Relaxed structures from a DFT study of interstitial O in a stack of monoclinic HfO2(010) between Mo(110) electrodes with 5.6 more O per nm²

They can include metastable forms and reference structures, such as a clean host or a free molecule. Learned potentials proposed many of the starting structures, and made any amorphous part.

A periodic cell (Hf56Mo75O125), relaxed in r2SCAN:
256
Lattice="10.59 0 0 -1.6816 10.0883 0 -0.1836 -0.7258 30.254" pbc="T T T"
Mo 4.999 2.501 0.019
Mo 8.142 8.343 0.03
Mo 7.611 0.511 0.068
Mo 7.649 3.091 0.076
Mo -0.187 3.844 0.106
Mo -0.052 6.459 0.056
Mo 0.206 9.137 0.101
Mo 4.293 8.843 2.013
Mo 3.503 0.741 2.136
Mo 6.184 1.409 2.13
Mo 3.757 3.445 2.122
Mo 4.019 6.136 2.08
Mo 7.015 9.501 2.136
Mo 0.785 0.045 2.154
Mo 8.976 2.097 2.23
Mo 1.041 2.724 2.162
Mo 6.461 4.117 2.229
Mo 9.155 4.772 2.239
Mo 1.306 5.457 2.181
Mo 6.697 6.794 2.189
Mo -1.162 7.411 2.224
Mo 1.54 8.126 2.16
Mo 2.951 7.314 4.161
Mo 3.037 9.848 4.345
Mo 7.43 0.42 4.367
Mo 10.122 1.068 4.396
Mo 2.259 1.762 4.378
Mo 4.948 2.428 4.369
Mo 7.654 3.095 4.378
Mo 2.513 4.433 4.368
Mo 5.212 5.108 4.376
Mo 7.943 5.779 4.428
Mo 0.041 6.431 4.424
Mo 5.522 7.812 4.372
Mo 8.206 8.473 4.432
Mo 0.31 9.138 4.398
Mo -0.211 3.751 4.454
O 2.065 6.187 5.516
Mo 6.189 1.382 6.51
Mo 0.767 0.019 6.643
Mo 3.483 0.706 6.59
Mo 8.901 2.047 6.624
Mo 1.048 2.733 6.588
Mo 6.395 4.087 6.565
Mo 9.102 4.75 6.612
Mo 6.661 6.768 6.64
Mo 4.268 8.823 6.59
Mo 6.959 9.435 6.624
Mo 3.72 3.407 6.677
Mo 3.979 6.123 6.671
Mo -1.215 7.396 6.712
Mo 1.498 8.117 6.689
Mo 1.108 5.312 7.015
Mo 3.063 9.805 8.639
Mo 10.194 1.25 8.677
Mo 5.021 2.34 8.735
Mo 7.548 2.939 8.703
Mo 0.213 9.151 8.729
Mo 2.253 1.655 8.819
Mo 5.237 5.097 8.832
Mo 7.867 5.611 8.785
Mo 7.39 0.375 8.851
Mo 2.484 4.243 8.855
Mo 2.705 7.252 8.922
Mo 5.389 7.79 8.852
Mo 8.018 8.409 8.927
Mo -0.407 3.869 8.953
Mo 0.002 6.445 9.03
O 9.266 0.073 9.977
O 3.563 5.428 10.107
O 9.358 5.366 10.33
O -0.996 8.148 10.325
O 2.157 0.225 10.619
O -0.243 2.454 10.563
O 2.368 2.864 10.553
O 6.504 5.264 10.604
O 1.348 7.084 10.649
O 6.764 7.85 10.573
O 4.044 7.905 10.568
O 4.993 2.748 10.708
O 7.744 2.936 10.709
O 6.987 0.357 10.95
Hf 3.638 1.459 11.534
Hf 8.775 1.398 11.555
Hf 8.018 6.445 11.559
Hf 2.903 6.427 11.765
Hf 0.273 8.667 11.919
Hf 0.947 3.414 11.979
Hf 6.313 3.63 11.994
Hf 5.447 8.731 11.994
O 2.059 9.701 12.509
O 2.585 4.664 12.646
O 7.182 9.769 12.698
O 7.923 4.808 12.778
O -1.199 7.344 12.926
O -0.433 2.237 13.069
O 2.238 2.179 13.062
O 4.875 2.285 13.136
O 6.732 7.306 13.13
O 4.098 7.374 13.112
O 7.53 2.286 13.163
O 1.471 7.34 13.178
O 0.045 4.74 13.319
O 5.265 4.822 13.345
O -0.666 9.755 13.406
O 6.282 -0.314 13.579
Hf 3.659 3.685 14.134
Hf 8.953 3.69 14.124
Hf 8.155 8.7 14.094
Hf 2.851 8.766 14.18
Hf 0.14 6.429 14.543
Hf 0.96 1.358 14.59
Hf 6.255 1.431 14.61
Hf 5.449 6.462 14.589
O 9.841 0.332 15.24
O 4.484 0.397 15.245
O 3.697 5.412 15.242
O 9.025 5.396 15.255
O 2.384 2.788 15.586
O 7.698 2.815 15.638
O -1.055 7.83 15.65
O 6.881 7.857 15.622
O -0.247 2.797 15.682
O 5.027 2.843 15.722
O 4.225 7.848 15.713
O 1.579 7.857 15.653
O 1.069 5.391 16.015
O 6.367 5.392 16.041
O 1.875 0.359 16.09
O 7.166 0.387 16.12
Hf 8.927 1.417 16.724
Hf 2.796 6.466 16.73
Hf 8.097 6.465 16.718
Hf 3.613 1.438 16.753
Hf 1.039 3.672 17.145
Hf 6.346 3.673 17.17
Hf 0.215 8.699 17.154
Hf 5.515 8.721 17.168
O 3.636 -0.318 17.828
O 8.942 -0.32 17.823
O 2.785 4.717 17.812
O 8.083 4.732 17.825
O -0.376 2.286 18.198
O 4.917 2.283 18.219
O -1.211 7.336 18.184
O 4.078 7.332 18.214
O 2.262 2.293 18.273
O 7.57 2.288 18.283
O 1.435 7.321 18.285
O 6.733 7.325 18.276
O 0.146 4.731 18.638
O 1.005 -0.328 18.67
O 6.295 -0.331 18.682
O 5.436 4.734 18.655
Hf 3.7 3.694 19.316
Hf 8.997 3.685 19.306
Hf 2.86 8.725 19.315
Hf 8.163 8.725 19.31
Hf 0.991 1.411 19.746
Hf 5.442 6.474 19.747
Hf 6.292 1.417 19.753
Hf 0.156 6.457 19.754
O 4.55 0.369 20.422
O 9.845 0.374 20.408
O 3.7 5.426 20.408
O 8.999 5.428 20.396
O 2.428 2.807 20.791
O 7.72 2.819 20.779
O 1.582 7.864 20.792
O 6.873 7.873 20.782
O -0.222 2.817 20.859
O 5.07 2.815 20.863
O -1.062 7.856 20.866
O 4.227 7.853 20.892
O 1.068 5.414 21.239
O 6.355 5.429 21.233
O 1.904 0.379 21.257
O 7.205 0.379 21.251
Hf 3.648 1.421 21.903
Hf 8.946 1.437 21.899
Hf 2.802 6.48 21.918
Hf 8.093 6.486 21.892
Hf 1.074 3.661 22.328
Hf 6.36 3.69 22.314
Hf 0.232 8.722 22.336
Hf 5.511 8.73 22.344
O 3.645 -0.301 23.037
O 8.943 -0.294 23.017
O 2.812 4.731 22.991
O 8.104 4.743 22.961
O -0.343 2.277 23.373
O 4.933 2.29 23.366
O 7.585 2.301 23.414
O 1.441 7.336 23.427
O 6.731 7.339 23.427
O -1.204 7.356 23.38
O 4.077 7.351 23.425
O 2.295 2.289 23.474
O 6.273 -0.298 23.819
O 0.174 4.733 23.803
O 5.456 4.732 23.82
O 1.04 -0.306 23.855
Hf 9.013 3.704 24.445
Hf 3.71 3.685 24.473
Hf 2.883 8.773 24.525
Hf 8.197 8.762 24.465
Hf 6.284 1.458 24.9
Hf 0.177 6.445 24.9
Hf 5.468 6.457 24.924
Hf 1.044 1.405 24.985
O 3.742 5.372 25.618
O 9.018 5.437 25.556
O 9.969 0.325 25.689
O 4.625 0.372 25.723
O 7.696 2.885 25.88
O 1.615 7.813 25.911
O 6.946 7.876 25.895
O -0.253 2.823 25.977
O 5.094 2.836 26
O 2.39 2.888 25.986
O -1.005 7.86 26.083
O 4.27 7.786 26.171
O 7.316 0.352 26.251
O 1.038 5.423 26.434
O 6.413 5.488 26.41
O 2.107 0.37 26.464
Hf 8.896 1.533 27.027
Hf 3.702 1.677 27.139
Hf 2.806 6.377 27.108
Hf 8.176 6.511 27.11
Hf 0.321 8.661 27.42
Hf 5.702 8.773 27.353
Hf 6.435 3.755 27.503
Hf 0.895 3.623 27.569
O 8.107 4.841 28.212
O 7.406 2.197 28.31
O 8.723 -0.077 28.381
O 1.991 7.806 28.438
O -0.437 2.238 28.481
O 2.187 2.345 28.508
O 4.738 3.078 28.488
O 2.19 4.935 28.51
O 6.831 7.408 28.464
O -0.876 7.225 28.652
O 3.998 0.493 28.805
O 4.244 6.088 28.801
O 1.124 -0.26 28.912
O 4.525 8.814 29.011
Mo 9.956 0.392 30.055
Mo 5.046 4.474 30.147
Mo 2.507 6.345 30.134
Mo 5.42 7.086 30.149
Mo 2.125 1.023 30.206
Mo 2.201 3.671 30.212
Mo 2.688 9.019 30.161
Mo 7.702 4.928 30.25

A periodic cell (Hf56Mo75O125), relaxed in r2SCAN:
256
Lattice="10.59 0 0 -1.6816 10.0883 0 -0.1836 -0.7258 30.254" pbc="T T T"
Mo 2.167 1.734 0.009
Mo 7.53 0.462 0.098
Mo 7.581 3.062 0.063
Mo -0.267 3.81 0.079
Mo -0.091 6.468 0.076
Mo 8.084 8.329 0.057
Mo 0.186 9.123 0.077
Mo 3.445 0.712 2.116
Mo 6.141 1.374 2.137
Mo 0.937 2.655 2.079
Mo 3.73 3.42 2.091
Mo 3.96 6.11 2.087
Mo 4.197 8.774 2.098
Mo 6.949 9.474 2.146
Mo 0.73 -0.008 2.162
Mo 8.906 2.08 2.223
Mo 6.406 4.102 2.234
Mo 9.08 4.755 2.222
Mo 1.226 5.429 2.175
Mo 6.629 6.773 2.215
Mo -1.213 7.402 2.213
Mo 1.514 8.097 2.203
Mo 2.309 4.263 4.167
Mo 4.915 2.405 4.341
Mo 7.392 0.415 4.369
Mo 10.084 1.068 4.383
Mo 2.211 1.703 4.353
Mo 7.622 3.104 4.394
Mo -0.264 3.757 4.423
Mo 5.176 5.133 4.409
Mo 7.895 5.78 4.42
Mo 0.012 6.446 4.421
Mo 2.753 7.152 4.356
Mo 5.481 7.821 4.405
Mo 8.168 8.467 4.442
Mo 0.288 9.124 4.415
Mo 3.006 9.793 4.363
O 3.304 5.367 5.458
Mo 6.19 1.398 6.518
Mo 1.045 2.772 6.536
Mo 3.482 0.781 6.586
Mo 8.9 2.071 6.613
Mo 3.728 3.43 6.647
Mo 6.414 4.097 6.583
Mo 9.174 4.796 6.626
Mo 1.517 8.147 6.643
Mo 4.233 8.866 6.591
Mo 6.968 9.478 6.629
Mo 0.773 0.041 6.65
Mo 1.237 5.493 6.703
Mo 6.694 6.807 6.694
Mo -1.202 7.441 6.686
Mo 4.159 6.273 6.981
Mo 3.035 9.865 8.635
Mo 10.208 1.311 8.68
Mo 5.002 2.399 8.706
Mo 7.614 2.988 8.666
Mo 0.266 9.212 8.747
Mo 2.226 1.759 8.798
Mo 7.881 5.631 8.769
Mo 7.367 0.379 8.867
Mo -0.184 3.921 8.886
Mo 2.41 4.327 8.852
Mo 5.28 5.055 8.91
Mo 5.471 7.967 8.944
Mo 8.046 8.46 8.928
Mo 0.094 6.542 8.957
Mo 2.703 7.298 8.951
O 9.322 0.128 9.999
O 3.552 5.461 10.107
O 9.445 5.424 10.237
O -0.911 8.164 10.264
O 2.155 0.272 10.637
O -0.236 2.554 10.559
O 2.407 2.914 10.557
O 6.555 5.309 10.625
O 4.099 7.918 10.607
O 6.837 7.894 10.602
O 5.009 2.842 10.69
O 7.766 2.944 10.675
O 1.372 7.093 10.685
O 7.018 0.398 10.984
Hf 3.681 1.494 11.505
Hf 8.086 6.455 11.548
Hf 8.815 1.435 11.558
Hf 2.944 6.455 11.785
Hf 0.324 8.697 11.913
Hf 0.988 3.441 11.986
Hf 6.358 3.647 11.99
Hf 5.495 8.763 12.024
O 2.104 9.726 12.493
O 8.906 -0.288 12.71
O 2.629 4.691 12.66
O 7.996 4.814 12.745
O -1.148 7.37 12.905
O 2.279 2.2 13.06
O -0.389 2.253 13.07
O 4.919 2.302 13.118
O 6.788 7.316 13.135
O 4.144 7.396 13.134
O 7.57 2.313 13.165
O 1.515 7.37 13.192
O 0.088 4.761 13.327
O 1.06 -0.32 13.415
O 5.32 4.834 13.355
O 6.319 -0.295 13.596
Hf 3.699 3.697 14.135
Hf 8.995 3.704 14.13
Hf 8.196 8.715 14.096
Hf 2.883 8.788 14.186
Hf 0.177 6.45 14.545
Hf 0.998 1.374 14.588
Hf 6.288 1.455 14.612
Hf 5.486 6.479 14.592
O 9.874 0.347 15.242
O 4.509 0.421 15.242
O 3.731 5.424 15.243
O 9.049 5.416 15.246
O 2.415 2.802 15.585
O 7.728 2.829 15.639
O -1.025 7.844 15.648
O 6.91 7.872 15.625
O -0.218 2.813 15.68
O 5.057 2.857 15.72
O 1.609 7.873 15.659
O 4.251 7.863 15.72
O 1.093 5.404 16.017
O 6.393 5.405 16.048
O 1.9 0.372 16.095
O 7.189 0.403 16.124
Hf 8.953 1.423 16.723
Hf 2.822 6.474 16.729
Hf 8.12 6.474 16.718
Hf 3.636 1.447 16.755
Hf 1.061 3.684 17.148
Hf 6.369 3.685 17.175
Hf 0.238 8.71 17.158
Hf 5.536 8.734 17.171
O 3.657 -0.31 17.829
O 8.963 -0.312 17.824
O 2.806 4.724 17.813
O 8.106 4.74 17.825
O -0.358 2.291 18.197
O 4.935 2.289 18.219
O -1.192 7.342 18.183
O 4.096 7.335 18.217
O 2.279 2.3 18.275
O 7.587 2.294 18.285
O 1.453 7.326 18.288
O 6.75 7.332 18.277
O 0.16 4.735 18.639
O 1.02 -0.324 18.672
O 6.309 -0.328 18.683
O 5.452 4.738 18.658
Hf 3.712 3.694 19.32
Hf 9.009 3.684 19.309
Hf 2.873 8.724 19.319
Hf 8.175 8.725 19.313
Hf 1.001 1.414 19.746
Hf 5.452 6.478 19.747
Hf 6.303 1.421 19.753
Hf 0.167 6.46 19.753
O 4.557 0.369 20.421
O 9.852 0.374 20.407
O 3.709 5.424 20.411
O 9.007 5.426 20.397
O 2.433 2.804 20.792
O 7.724 2.817 20.781
O 1.588 7.86 20.794
O 6.88 7.869 20.784
O -0.218 2.816 20.856
O 5.075 2.813 20.862
O -1.057 7.854 20.865
O 4.231 7.851 20.892
O 7.208 0.374 21.25
O 1.072 5.408 21.238
O 6.356 5.426 21.235
O 1.903 0.375 21.259
Hf 3.647 1.412 21.902
Hf 8.946 1.429 21.898
Hf 2.802 6.471 21.918
Hf 8.094 6.478 21.892
Hf 1.071 3.656 22.331
Hf 6.356 3.686 22.317
Hf 0.229 8.716 22.337
Hf 5.51 8.723 22.346
O 3.64 -0.314 23.028
O 8.94 -0.303 23.018
O 2.805 4.723 22.997
O 8.096 4.737 22.963
O -0.347 2.267 23.367
O 4.925 2.284 23.363
O 7.578 2.291 23.413
O -1.213 7.345 23.38
O 1.433 7.325 23.429
O 4.071 7.335 23.425
O 6.724 7.33 23.434
O 2.288 2.279 23.478
O 6.26 -0.314 23.811
O 0.156 4.726 23.796
O 5.444 4.721 23.823
O 1.029 -0.323 23.857
Hf 9.002 3.692 24.446
Hf 3.7 3.67 24.479
Hf 8.182 8.743 24.471
Hf 2.867 8.753 24.523
Hf 6.267 1.44 24.892
Hf 0.16 6.433 24.902
Hf 5.452 6.446 24.927
Hf 1.03 1.388 24.977
O 3.731 5.353 25.629
O 9.004 5.42 25.566
O 9.951 0.309 25.687
O 4.595 0.363 25.685
O 7.676 2.87 25.878
O 1.59 7.797 25.916
O 6.924 7.863 25.908
O -0.27 2.801 25.957
O 5.077 2.814 26.001
O 2.366 2.872 25.993
O -1.027 7.846 26.085
O 7.285 0.327 26.246
O 4.242 7.769 26.172
O 1.031 5.39 26.416
O 6.395 5.471 26.41
O 2.085 0.356 26.473
Hf 8.867 1.512 27.014
Hf 3.698 1.637 27.146
Hf 2.775 6.355 27.11
Hf 8.152 6.495 27.121
Hf 0.29 8.652 27.427
Hf 5.67 8.751 27.362
Hf 0.908 3.573 27.539
Hf 6.407 3.735 27.498
O 8.068 4.821 28.224
O 7.367 2.17 28.301
O 8.676 -0.093 28.376
O -0.475 2.257 28.444
O 1.953 7.778 28.442
O 2.185 2.293 28.532
O 4.702 3.076 28.489
O 2.128 4.921 28.516
O 6.79 7.375 28.476
O 4.166 0.431 28.7
O -0.909 7.197 28.651
O 4.193 6.047 28.817
O 1.038 -0.283 28.913
O 4.498 8.734 29.035
Mo 9.873 0.342 30.064
Mo 2.63 9.01 30.146
Mo 4.8 1.723 30.235
Mo 2.126 3.666 30.216
Mo 4.992 4.443 30.153
Mo 7.637 4.901 30.25
Mo 2.45 6.328 30.15
Mo 5.364 7.05 30.166

A periodic cell (Hf56Mo75O125), relaxed in r2SCAN:
256
Lattice="10.59 0 0 -1.6816 10.0883 0 -0.1836 -0.7258 30.254" pbc="T T T"
Mo 2.166 1.732 0.006
Mo 8.094 8.334 0.049
Mo 7.526 0.46 0.099
Mo 7.589 3.062 0.064
Mo -0.255 3.815 0.081
Mo -0.091 6.463 0.074
Mo 0.184 9.12 0.08
Mo 3.447 0.713 2.119
Mo 6.14 1.37 2.138
Mo 0.951 2.659 2.087
Mo 3.729 3.409 2.078
Mo 3.964 6.106 2.103
Mo 4.196 8.771 2.1
Mo 6.948 9.476 2.144
Mo 0.728 -0.002 2.161
Mo 8.907 2.08 2.223
Mo 6.404 4.1 2.24
Mo 9.085 4.751 2.222
Mo 1.24 5.429 2.178
Mo 6.637 6.782 2.198
Mo -1.218 7.402 2.209
Mo 1.51 8.095 2.2
Mo 2.367 4.271 4.17
Mo 7.387 0.409 4.37
Mo 10.091 1.064 4.381
Mo 2.214 1.706 4.354
Mo 4.912 2.414 4.351
Mo 7.636 3.086 4.391
Mo -0.255 3.76 4.429
Mo 5.233 5.108 4.367
Mo 7.888 5.774 4.424
Mo -0.007 6.451 4.409
Mo 2.757 7.153 4.359
Mo 5.465 7.796 4.405
Mo 8.163 8.467 4.44
Mo 0.287 9.124 4.415
Mo 2.999 9.794 4.366
O 2.969 5.433 5.643
Mo 6.181 1.398 6.519
Mo 1.034 2.764 6.547
Mo 3.471 0.784 6.595
Mo 8.896 2.071 6.613
Mo 3.718 3.433 6.65
Mo 6.394 4.099 6.57
Mo 9.148 4.789 6.626
Mo 4.228 8.864 6.592
Mo 6.962 9.479 6.622
Mo 0.762 0.043 6.651
Mo 1.19 5.497 6.704
Mo 6.697 6.813 6.692
Mo -1.216 7.439 6.685
Mo 1.499 8.167 6.654
Mo 4.172 6.267 6.935
Mo 3.042 9.866 8.646
Mo 10.198 1.311 8.684
Mo 4.994 2.391 8.706
Mo 7.609 2.987 8.666
Mo 0.254 9.208 8.746
Mo 2.217 1.753 8.802
Mo 7.87 5.622 8.766
Mo 7.367 0.378 8.865
Mo -0.176 3.926 8.905
Mo 2.373 4.313 8.892
Mo 5.284 5.063 8.891
Mo 2.702 7.277 8.937
Mo 5.476 7.96 8.93
Mo 8.041 8.461 8.929
Mo 0.098 6.548 8.969
O 9.313 0.126 10.002
O 3.55 5.459 10.1
O 9.44 5.427 10.241
O -0.924 8.168 10.271
O 2.159 0.267 10.636
O -0.236 2.545 10.562
O 2.416 2.904 10.566
O 6.55 5.307 10.626
O 4.093 7.916 10.592
O 6.831 7.89 10.601
O 5.01 2.841 10.687
O 7.767 2.943 10.674
O 1.372 7.108 10.679
O 7.008 0.397 10.983
Hf 3.688 1.488 11.505
Hf 8.083 6.455 11.548
Hf 8.811 1.434 11.561
Hf 2.939 6.456 11.78
Hf 0.319 8.698 11.915
Hf 0.987 3.442 11.985
Hf 6.357 3.648 11.987
Hf 5.489 8.761 12.017
O 2.103 9.723 12.495
O 8.9 -0.291 12.709
O 2.629 4.691 12.657
O 7.993 4.814 12.745
O -1.152 7.369 12.907
O 2.28 2.2 13.062
O -0.391 2.253 13.071
O 4.919 2.3 13.116
O 6.784 7.316 13.135
O 4.141 7.395 13.127
O 7.569 2.312 13.164
O 1.512 7.367 13.19
O 0.087 4.76 13.328
O 1.056 -0.319 13.415
O 5.318 4.832 13.355
O 6.319 -0.298 13.595
Hf 3.698 3.695 14.132
Hf 8.994 3.704 14.13
Hf 8.192 8.715 14.095
Hf 2.883 8.786 14.185
Hf 0.175 6.45 14.546
Hf 0.997 1.375 14.588
Hf 6.287 1.453 14.61
Hf 5.484 6.478 14.59
O 9.872 0.347 15.241
O 4.508 0.42 15.24
O 3.728 5.424 15.241
O 9.048 5.416 15.246
O 2.414 2.802 15.586
O 7.728 2.829 15.639
O -1.027 7.844 15.648
O 6.909 7.871 15.625
O -0.219 2.813 15.681
O 5.057 2.856 15.718
O 1.607 7.872 15.658
O 4.25 7.862 15.718
O 1.092 5.405 16.017
O 6.392 5.405 16.047
O 1.899 0.372 16.095
O 7.188 0.403 16.124
Hf 8.952 1.423 16.723
Hf 2.821 6.473 16.729
Hf 8.119 6.475 16.718
Hf 3.635 1.447 16.754
Hf 1.061 3.683 17.148
Hf 6.369 3.684 17.174
Hf 0.238 8.71 17.158
Hf 5.535 8.733 17.17
O 3.657 -0.311 17.828
O 8.962 -0.313 17.823
O 2.806 4.724 17.812
O 8.105 4.74 17.824
O -0.358 2.291 18.198
O 4.936 2.289 18.218
O -1.192 7.341 18.183
O 4.096 7.335 18.216
O 2.28 2.3 18.275
O 7.588 2.295 18.285
O 1.453 7.327 18.287
O 6.75 7.332 18.277
O 0.161 4.735 18.639
O 1.02 -0.324 18.672
O 6.309 -0.328 18.683
O 5.452 4.738 18.657
Hf 3.713 3.694 19.32
Hf 9.01 3.685 19.309
Hf 2.873 8.725 19.319
Hf 8.176 8.725 19.312
Hf 1.001 1.415 19.746
Hf 5.453 6.478 19.746
Hf 6.303 1.421 19.752
Hf 0.167 6.46 19.753
O 4.558 0.37 20.42
O 9.853 0.374 20.407
O 3.709 5.425 20.41
O 9.007 5.427 20.397
O 2.434 2.804 20.792
O 7.726 2.817 20.78
O 1.589 7.86 20.793
O 6.881 7.869 20.783
O -0.217 2.816 20.857
O 5.076 2.814 20.861
O -1.056 7.854 20.865
O 4.232 7.851 20.892
O 7.209 0.374 21.25
O 1.073 5.409 21.239
O 6.357 5.427 21.235
O 1.904 0.376 21.259
Hf 3.649 1.413 21.902
Hf 8.947 1.43 21.898
Hf 2.804 6.471 21.918
Hf 8.095 6.478 21.892
Hf 1.073 3.657 22.331
Hf 6.358 3.687 22.316
Hf 0.231 8.716 22.337
Hf 5.512 8.724 22.345
O 3.642 -0.314 23.028
O 8.943 -0.303 23.017
O 2.808 4.723 22.997
O 8.098 4.737 22.963
O -0.345 2.267 23.368
O 4.927 2.284 23.363
O 7.58 2.291 23.412
O -1.21 7.345 23.381
O 1.436 7.326 23.429
O 4.074 7.336 23.425
O 6.726 7.331 23.434
O 2.291 2.279 23.478
O 6.263 -0.313 23.811
O 0.16 4.727 23.797
O 5.447 4.722 23.824
O 1.033 -0.323 23.858
Hf 9.005 3.692 24.446
Hf 3.703 3.67 24.48
Hf 8.185 8.743 24.47
Hf 2.87 8.754 24.523
Hf 6.27 1.441 24.891
Hf 0.164 6.434 24.903
Hf 5.454 6.447 24.927
Hf 1.033 1.388 24.978
O 3.733 5.354 25.628
O 9.006 5.421 25.564
O 9.954 0.309 25.686
O 4.598 0.364 25.685
O 7.68 2.87 25.878
O 1.593 7.798 25.917
O 6.926 7.864 25.907
O -0.267 2.803 25.958
O 5.081 2.814 26.003
O 2.37 2.872 25.993
O -1.025 7.845 26.087
O 7.289 0.329 26.244
O 4.245 7.77 26.172
O 1.032 5.394 26.42
O 6.397 5.471 26.41
O 2.088 0.355 26.474
Hf 8.872 1.512 27.014
Hf 3.701 1.637 27.146
Hf 2.779 6.356 27.113
Hf 8.154 6.494 27.119
Hf 0.293 8.651 27.429
Hf 5.673 8.754 27.362
Hf 0.911 3.575 27.54
Hf 6.413 3.735 27.5
O 8.073 4.823 28.223
O 7.377 2.171 28.301
O 8.68 -0.093 28.375
O -0.471 2.256 28.446
O 1.955 7.775 28.444
O 2.19 2.292 28.533
O 4.708 3.074 28.491
O 2.139 4.917 28.514
O 6.792 7.376 28.475
O 4.162 0.432 28.704
O -0.908 7.198 28.654
O 4.198 6.048 28.82
O 1.04 -0.284 28.911
O 4.498 8.733 29.033
Mo 9.876 0.346 30.064
Mo 2.631 9.009 30.148
Mo 4.816 1.717 30.233
Mo 2.13 3.666 30.214
Mo 4.998 4.444 30.152
Mo 2.45 6.323 30.154
Mo 5.368 7.051 30.165
Mo 7.635 4.894 30.25
